Relaxed point defects in Ag2InAlSe4 (I-4)

Each is one defect in a periodic cell, named by the atoms that it adds and removes. Nearby atoms may have rearranged, and its site needn't be the most stable one. Unless it was free, the lattice is the bulk crystal's, which may come from another functional.

Al in place of one Se atom (Ag12Al7In6Se23, charge -2, atomic moments summing to 0.5 μB), loosely relaxed in r2SCAN:
48
Lattice="-9.1142 3.0381 -5.7011 -3.0381 9.1142 5.7011 3.0381 9.1142 -5.7011" pbc="T T T"
Ag -6.097 15.162 -8.592
Ag -6.187 8.937 -8.512
Se -4.463 10.709 -7.391
Se -7.576 13.491 -7.208
Se -7.84 7.523 -7.019
Ag -3.78 14.638 -6.389
In -6.072 6.123 -5.702
In -5.515 12.519 -5.722
Ag -9.121 9.466 -5.554
Ag -8.83 15.068 -5.559
Ag -3.206 9.368 -5.538
Se -7.432 4.408 -4.264
Se -7.189 10.818 -4.323
Se -2.156 15.764 -4.253
Se 1.463 7.686 -4.164
Se -1.277 10.566 -4.18
Se -4.715 7.711 -4.134
Se -7.348 16.672 -4.109
Al -4.031 14.024 -3.818
Al -6.012 2.909 -2.996
Ag -9.128 12.101 -3.013
Ag -3.008 18.009 -2.993
Al -6.044 9.297 -2.897
Al -0.264 15.014 -2.919
Ag -2.912 6.2 -2.785
Al 0.062 9.099 -2.8
Ag -2.924 12.044 -2.695
Al -5.891 15.308 -2.682
Se -1.474 1.602 -1.65
Se -4.614 4.361 -1.691
Se -7.59 7.883 -1.676
Se -10.89 10.464 -1.72
Se -7.528 13.908 -1.558
Se -1.463 7.909 -1.449
Se -4.591 10.475 -1.439
Se -1.337 13.685 -1.233
Se -4.668 16.791 -1.202
In -3.018 3.029 -0.088
In -9.246 9.159 -0.11
Ag -6.043 12.248 -0.145
In -3.027 15.221 0.063
In -3.31 8.88 0.489
Se -7.657 10.663 1.328
Se -1.698 4.692 1.428
Se -1.607 10.845 1.52
Se -4.427 13.594 1.536
Al -2.984 12.181 2.864
Ag -3.063 9.109 5.614

Al in place of one Ag atom (Ag11Al7In6Se24, charge +2), loosely relaxed in r2SCAN:
48
Lattice="-9.1142 3.0381 -5.7011 -3.0381 9.1142 5.7011 3.0381 9.1142 -5.7011" pbc="T T T"
Ag -6.095 9.128 -8.577
Al -3.069 12.053 -8.533
Se -7.709 7.497 -7.224
Se -4.5 10.727 -7.178
Se -7.655 13.565 -7.217
In -6.068 6.104 -5.795
Ag -3.105 9.05 -5.653
In -6.09 12.158 -5.671
Ag -9.086 15.18 -5.683
In -0.07 12.194 -5.634
In -6.037 18.207 -5.62
Se -7.569 4.336 -4.324
Se 1.498 7.804 -4.343
Se -4.761 7.626 -4.157
Se -1.42 10.52 -4.212
Se -7.501 10.557 -4.173
Se -4.677 13.779 -4.208
Se -7.474 16.616 -4.173
Ag -9.135 6.078 -2.901
Ag -3.038 6.074 -2.852
Al -6.121 9.116 -2.851
Al 0.033 9.191 -2.866
Ag -3.073 12.144 -2.854
Al -6.067 15.178 -2.853
Al -0.086 15.225 -2.88
Ag -9.118 12.162 -2.801
Ag -3.024 18.211 -2.799
Se -4.67 4.4 -1.56
Se -1.365 7.719 -1.597
Se -7.574 7.727 -1.533
Se -4.666 10.486 -1.518
Se -7.477 13.78 -1.49
Se -1.402 13.767 -1.529
Se -4.661 16.58 -1.48
Se -1.305 1.566 -1.376
Se -10.854 10.608 -1.378
In -3.006 9.095 -0.084
In -3.043 15.128 -0.076
Ag -6.082 6.083 -0.031
Ag -0.007 6.118 0.012
Ag -6.006 12.169 0.027
Se -1.667 4.709 1.511
Se -4.444 7.542 1.46
Se -7.681 10.732 1.524
Se -1.616 10.675 1.474
Se -4.369 13.572 1.555
Al -2.942 12.115 2.816
Al -3.039 9.12 5.693

In in place of one Se atom (Ag12Al6In7Se23, charge +1), loosely relaxed in r2SCAN:
48
Lattice="-9.1142 3.0381 -5.7011 -3.0381 9.1142 5.7011 3.0381 9.1142 -5.7011" pbc="T T T"
Ag -6.06 12.146 -11.383
Ag -6.168 8.801 -8.778
Al -3.079 12.031 -8.64
Ag -6.182 15.084 -8.48
Se -4.538 10.536 -7.52
Se -7.742 7.452 -7.175
Se -7.722 13.446 -7.12
In -5.807 12.061 -5.821
In -6.107 6.063 -5.694
In 0.057 12.106 -5.66
Ag -3.302 9.338 -5.578
Se -7.405 10.548 -4.277
Se -7.349 16.492 -4.333
Se -7.472 4.459 -4.172
Se -4.695 7.635 -4.156
Se 1.423 7.667 -4.167
Se -1.346 10.471 -4.201
In -4.446 13.869 -4.113
Al -6.116 9.099 -2.913
Ag -9.053 12.132 -2.94
Al 0.02 9.055 -2.8
Ag -3.113 18.277 -2.839
Ag -3.143 5.979 -2.721
Ag -2.774 11.938 -2.603
Al -6.009 15.5 -2.604
Se -7.494 13.915 -1.594
Se -1.426 1.622 -1.509
Se -7.526 7.69 -1.543
Se -1.495 7.695 -1.51
Se -10.713 10.53 -1.541
Se -4.704 10.532 -1.537
Se -1.513 13.907 -1.521
Se -4.73 4.25 -1.449
Se -4.669 16.87 -1.242
Ag -5.742 6.276 -0.27
Ag -0.1 12.159 -0.095
Ag -6.08 12.297 -0.089
Ag -0.029 6.115 0.029
In -9.097 9.146 -0.042
In -3.04 9.164 -0.02
In -3.116 15.264 0.083
Se -7.664 10.762 1.392
Se -1.65 4.644 1.534
Se -4.442 7.568 1.544
Se -1.661 10.746 1.512
Se -4.469 13.592 1.543
Al -3.026 6.102 2.827
Al -3.067 12.148 2.86

In in place of one Se atom (Ag12Al6In7Se23, charge +3), relaxed in r2SCAN:
48
Lattice="-9.1142 3.0381 -5.7011 -3.0381 9.1142 5.7011 3.0381 9.1142 -5.7011" pbc="T T T"
Ag -5.926 8.835 -8.583
Al -3.116 12.133 -8.59
Se -7.724 13.474 -7.35
Se -4.384 10.594 -7.227
Se -7.704 7.506 -7.147
In -6.516 11.52 -6.215
Ag -3.013 8.676 -5.925
Ag -9.078 9.218 -5.652
In 0.042 12.085 -5.698
In -6.261 6.018 -5.572
Ag -9.134 21.111 -5.63
Se -1.436 10.333 -4.424
Se -7.421 16.448 -4.441
Se -4.737 7.682 -4.23
Se -7.629 4.426 -4.094
Se 1.419 7.545 -4.115
Se -7.525 10.673 -4.057
In -3.759 14.11 -3.901
Al -0.077 9.025 -2.949
Al -6.058 9.158 -2.89
Ag -9.173 6.204 -2.839
Ag -9.205 12.38 -2.763
Ag -3.219 6.142 -2.677
Ag -2.627 11.757 -2.636
Al -6.639 15.878 -2.311
Se -4.409 16.469 -1.774
Se -1.469 13.857 -1.571
Se -4.686 4.297 -1.481
Se -1.473 7.726 -1.484
Se -7.472 7.759 -1.529
Se -10.69 10.538 -1.539
Se -4.667 10.581 -1.525
Se -1.323 1.634 -1.424
Se -7.53 13.921 -1.392
Ag -5.596 6.408 -0.366
Ag -0.142 11.985 -0.199
In -9.089 9.168 -0.035
In -3.039 9.188 -0.007
Ag -6.019 12.207 0.033
In -3.072 15.111 0.117
Se -7.762 10.8 1.448
Se -1.687 4.675 1.466
Se -1.707 10.821 1.51
Se -4.426 7.617 1.588
Se -4.543 13.643 1.629
Al -2.992 6.127 2.823
Ag -6.037 9.422 2.805
Al -3.08 12.219 2.895

In in place of one Se atom (Ag12Al6In7Se23, charge -1), relaxed in r2SCAN:
48
Lattice="-9.1142 3.0381 -5.7011 -3.0381 9.1142 5.7011 3.0381 9.1142 -5.7011" pbc="T T T"
Ag -6.127 8.956 -8.636
Al -3.091 12.034 -8.618
Ag -6.16 15.201 -8.411
Se -4.61 10.733 -7.374
Se -7.779 7.476 -7.181
Se -7.731 13.478 -7.166
Ag -3.363 9.281 -5.657
In -6.103 18.153 -5.705
In -6.2 6.064 -5.646
In -5.92 12.258 -5.519
Se -1.327 10.407 -4.328
Se 1.418 7.666 -4.189
Se -7.52 10.468 -4.206
Se -7.443 16.535 -4.211
Se -7.541 4.454 -4.117
Se -4.777 7.673 -4.15
In -4.182 13.896 -4.04
Ag -3.009 6.136 -2.913
Al 0.042 9.102 -2.856
Ag -9.073 12.137 -2.868
Al -6.167 9.104 -2.836
Ag -3.132 18.192 -2.821
Ag -2.636 11.945 -2.726
Al -6.027 15.203 -2.713
Se -4.525 4.279 -1.731
Se -1.404 1.603 -1.557
Se -4.659 10.586 -1.6
Se -1.457 7.761 -1.529
Se -10.712 10.471 -1.53
Se -7.613 13.875 -1.465
Se -1.469 13.927 -1.481
Se -7.434 7.634 -1.403
Se -4.79 16.78 -1.313
Ag -5.666 5.989 -0.164
Ag -6.113 12.214 -0.07
Ag -0.014 12.203 -0.107
In -3.022 2.998 -0.05
Ag -0.095 6.089 0.022
In -3.017 9.233 -0.044
Ag -12.117 12.133 -0.007
In -3.13 15.31 0.012
Se -7.729 10.695 1.406
Se -1.705 4.615 1.517
Se -4.391 7.61 1.47
Se -1.605 10.777 1.497
Se -4.428 13.572 1.462
Al -3.059 6.116 2.802
Al -3.046 12.154 2.824

In in place of one Se atom (Ag12Al6In7Se23, charge +2, atomic moments summing to 0.6 μB), relaxed in r2SCAN:
48
Lattice="-9.1142 3.0381 -5.7011 -3.0381 9.1142 5.7011 3.0381 9.1142 -5.7011" pbc="T T T"
Ag -6.066 12.141 -11.376
Ag -6.113 8.896 -8.714
Al -3.093 12.069 -8.612
Ag -6.15 15.136 -8.512
Se -4.513 10.595 -7.394
Se -7.704 7.462 -7.184
Se -7.717 13.49 -7.167
In -5.981 12.046 -5.799
In -6.123 6.06 -5.67
Ag -3.155 9.192 -5.659
In 0.07 12.109 -5.658
Se -7.412 16.514 -4.382
Se -7.495 4.459 -4.165
Se -4.673 7.638 -4.182
Se 1.41 7.657 -4.189
Se -7.442 10.54 -4.23
Se -1.346 10.453 -4.227
In -4.235 13.883 -4.152
Al -6.077 9.098 -2.909
Ag -9.126 12.131 -2.934
Al 0.016 9.042 -2.812
Ag -3.159 6.015 -2.69
Ag -2.763 11.91 -2.62
Al -6.263 15.533 -2.585
Se -7.518 13.837 -1.561
Se -1.41 1.629 -1.492
Se -7.504 7.7 -1.545
Se -1.479 7.701 -1.496
Se -10.731 10.521 -1.522
Se -4.693 10.538 -1.532
Se -1.528 13.894 -1.546
Se -4.725 4.267 -1.431
Se -4.625 16.727 -1.428
Ag -5.707 6.31 -0.273
In -9.073 9.166 -0.06
Ag -0.149 12.128 -0.125
Ag -0.019 6.095 0.008
In -3.032 9.166 -0.018
Ag -6.054 12.256 -0.03
In -3.119 15.209 0.101
Se -7.698 10.773 1.425
Se -1.648 4.656 1.527
Se -1.67 10.756 1.515
Se -4.434 7.584 1.557
Se -4.493 13.6 1.584
Al -3.025 6.101 2.826
Ag -6.115 9.225 2.837
Al -3.06 12.16 2.873

In in place of one Se atom (Ag12Al6In7Se23, charge -2, atomic moments summing to 0.5 μB), relaxed in r2SCAN:
48
Lattice="-9.1142 3.0381 -5.7011 -3.0381 9.1142 5.7011 3.0381 9.1142 -5.7011" pbc="T T T"
Ag -6.175 8.977 -8.583
Al -3.067 12.04 -8.627
Ag -6.131 15.194 -8.445
Se -4.594 10.75 -7.388
Se -7.814 7.485 -7.154
Se -7.736 13.479 -7.233
In -6.176 6.068 -5.674
Ag -3.365 9.293 -5.664
Ag -9.049 15.152 -5.707
In -6.097 18.162 -5.703
In -5.877 12.367 -5.583
Se -1.316 10.382 -4.348
Se -7.486 10.538 -4.258
Se -4.793 7.697 -4.153
Se 1.415 7.65 -4.217
Se -7.461 16.611 -4.163
Se -7.518 4.443 -4.141
In -4.199 13.851 -3.975
Ag -3.031 6.157 -2.912
Al 0.029 9.074 -2.882
Al -6.174 9.164 -2.858
Ag -9.045 12.152 -2.864
Ag -2.693 11.965 -2.842
Al -5.994 15.243 -2.768
Al -0.039 15.186 -2.832
Ag -3.12 18.169 -2.804
Se -4.543 4.304 -1.705
Se -1.414 1.619 -1.551
Se -4.635 10.558 -1.593
Se -7.456 7.681 -1.455
Se -1.456 7.756 -1.534
Se -10.697 10.481 -1.538
Se -7.569 13.906 -1.488
Se -1.386 13.837 -1.395
Se -4.777 16.764 -1.287
Ag -5.8 5.981 -0.166
Ag -6.09 12.2 -0.109
In -3.036 3.009 -0.031
In -3.078 9.168 0.01
Ag -12.124 12.133 -0.023
In -3.1 15.25 -0.023
Ag -0.104 6.129 0.061
Se -7.699 10.697 1.407
Se -1.708 4.623 1.526
Se -4.449 7.502 1.516
Se -1.622 10.754 1.528
Se -4.438 13.574 1.473
Al -3.046 12.158 2.825

In in place of one Ag atom (Ag11Al6In7Se24, charge +2), relaxed in r2SCAN:
48
Lattice="-9.1142 3.0381 -5.7011 -3.0381 9.1142 5.7011 3.0381 9.1142 -5.7011" pbc="T T T"
Ag -6.074 9.07 -8.537
Al -3.043 12.066 -8.515
Ag -6.121 15.233 -8.544
Se -7.721 7.484 -7.201
Se -4.498 10.732 -7.197
Se -7.663 13.551 -7.217
In -6.026 6.135 -5.791
Ag -3.089 9.08 -5.672
Ag -9.12 9.16 -5.686
In -6.079 12.157 -5.684
Ag -9.094 15.162 -5.688
In -0.087 12.206 -5.633
In -6.014 18.175 -5.627
Se -7.47 4.464 -4.21
Se -4.721 7.658 -4.163
Se 1.392 7.679 -4.225
Se -7.475 10.546 -4.192
Se -1.419 10.52 -4.207
Se -4.677 13.768 -4.207
Se -7.473 16.6 -4.19
Al -6.097 9.125 -2.853
Ag -3.067 12.144 -2.852
Ag -9.071 12.181 -2.858
Al -6.069 15.173 -2.866
Al -0.082 15.191 -2.893
Ag -3.04 6.082 -2.845
Al -0.008 9.178 -2.833
Ag -3.072 18.193 -2.849
Se -1.397 7.718 -1.556
Se -1.428 1.654 -1.492
Se -4.669 4.422 -1.544
Se -7.526 7.722 -1.527
Se -10.728 10.508 -1.495
Se -4.659 10.497 -1.514
Se -7.475 13.785 -1.499
Se -1.406 13.761 -1.521
Se -4.676 16.58 -1.493
In -3.026 9.106 -0.058
In -3.079 15.11 -0.094
Ag -6.078 6.08 -0.003
Ag -6.019 12.164 0.012
Se -1.662 4.697 1.5
Se -4.442 7.534 1.477
Se -7.695 10.743 1.505
Se -1.629 10.685 1.485
Se -4.402 13.579 1.543
Al -2.957 12.146 2.798
In -3.039 9.114 5.699

One Ag vacancy (Ag23Al12In12Se48, charge -1), relaxed in r2SCAN:
95
Lattice="-9.1142 -9.1142 -5.7011 -9.1142 9.1142 5.7011 -6.0761 6.0761 -11.4021" pbc="T T T"
Ag -15.117 -2.962 -17.003
Se -13.594 -1.512 -15.438
Se -13.678 1.599 -13.071
Se -13.567 -4.429 -12.904
Se -19.641 1.655 -12.901
In -15.224 -2.993 -11.478
Ag -12.239 0.082 -11.492
In -15.156 2.995 -11.485
Ag -12.149 -6.074 -11.399
In -21.254 3.041 -11.413
In -9.124 3.045 -11.388
Se -10.495 -4.655 -9.883
Se -13.803 -1.425 -9.923
Se -16.573 1.421 -9.933
Se -10.518 1.397 -9.919
Se -13.822 4.632 -9.925
Se -19.882 4.65 -9.893
Se -7.737 4.66 -9.9
Se -16.578 7.508 -9.896
Se -10.5 7.494 -9.899
Ag -12.159 -3.021 -8.556
Al -15.19 0.001 -8.586
Al -9.128 -0.006 -8.551
Ag -18.212 3.024 -8.578
Ag -12.158 3.033 -8.573
Ag -6.079 3.047 -8.555
Al -21.291 6.092 -8.581
Al -15.191 6.061 -8.571
Al -9.098 6.1 -8.521
Ag -18.247 9.114 -8.541
Ag -12.139 9.111 -8.545
Se -7.59 7.518 -7.362
Se -10.537 -7.459 -7.171
Se -16.612 -1.381 -7.219
Se -10.53 -1.397 -7.182
Se -13.773 1.383 -7.217
Se -7.698 1.387 -7.214
Se -16.616 4.686 -7.213
Se -10.543 4.682 -7.212
Se -13.773 7.45 -7.215
Se -19.859 7.458 -7.197
Se -16.62 10.773 -7.203
Ag -9.04 9.034 -5.786
In -18.217 0.005 -5.702
In -12.162 -0.003 -5.704
In -6.082 0 -5.701
Ag -15.195 3.034 -5.698
Ag -9.107 3.048 -5.685
In -18.241 6.073 -5.71
In -12.149 6.071 -5.707
Ag -15.195 9.11 -5.698
In -12.11 -6.034 -5.627
Ag -9.196 -3.106 -5.606
Se -13.547 -1.606 -4.19
Se -7.457 -1.619 -4.206
Se -16.847 1.62 -4.18
Se -10.782 1.618 -4.19
Se -4.69 1.613 -4.192
Se -13.542 4.469 -4.19
Se -7.434 4.483 -4.21
Se -16.85 7.681 -4.19
Se -10.755 7.699 -4.222
Se -13.534 10.541 -4.2
Se -10.715 -4.558 -4.039
Al -12.132 -3.05 -2.879
Ag -9.11 -0.007 -2.852
Ag -9.111 6.073 -2.868
Al -12.143 9.113 -2.865
Al -6.093 -3.058 -2.824
Ag -15.196 0.005 -2.827
Ag -3.034 0.018 -2.819
Al -18.231 3.042 -2.815
Al -12.168 3.038 -2.835
Al -6.06 3.059 -2.849
Ag -15.21 6.063 -2.827
Se -4.656 -1.653 -1.503
Se -10.738 -1.645 -1.506
Se -13.598 1.672 -1.479
Se -7.5 1.668 -1.514
Se -16.811 4.426 -1.47
Se -10.728 4.431 -1.508
Se -4.626 4.419 -1.49
Se -13.572 7.735 -1.515
Se -10.722 10.499 -1.513
Ag -12.16 -0.001 -0.003
Ag -6.079 0.008 0.006
In -9.111 3.046 0.002
Ag -12.152 6.088 0.011
Ag -6.074 6.074 -0.005
In -15.238 3.005 0.076
Se -13.802 4.664 1.502
Se -7.728 4.659 1.518
Se -10.495 7.515 1.515
Al -9.113 6.089 2.866
Se -7.709 7.479 4.227
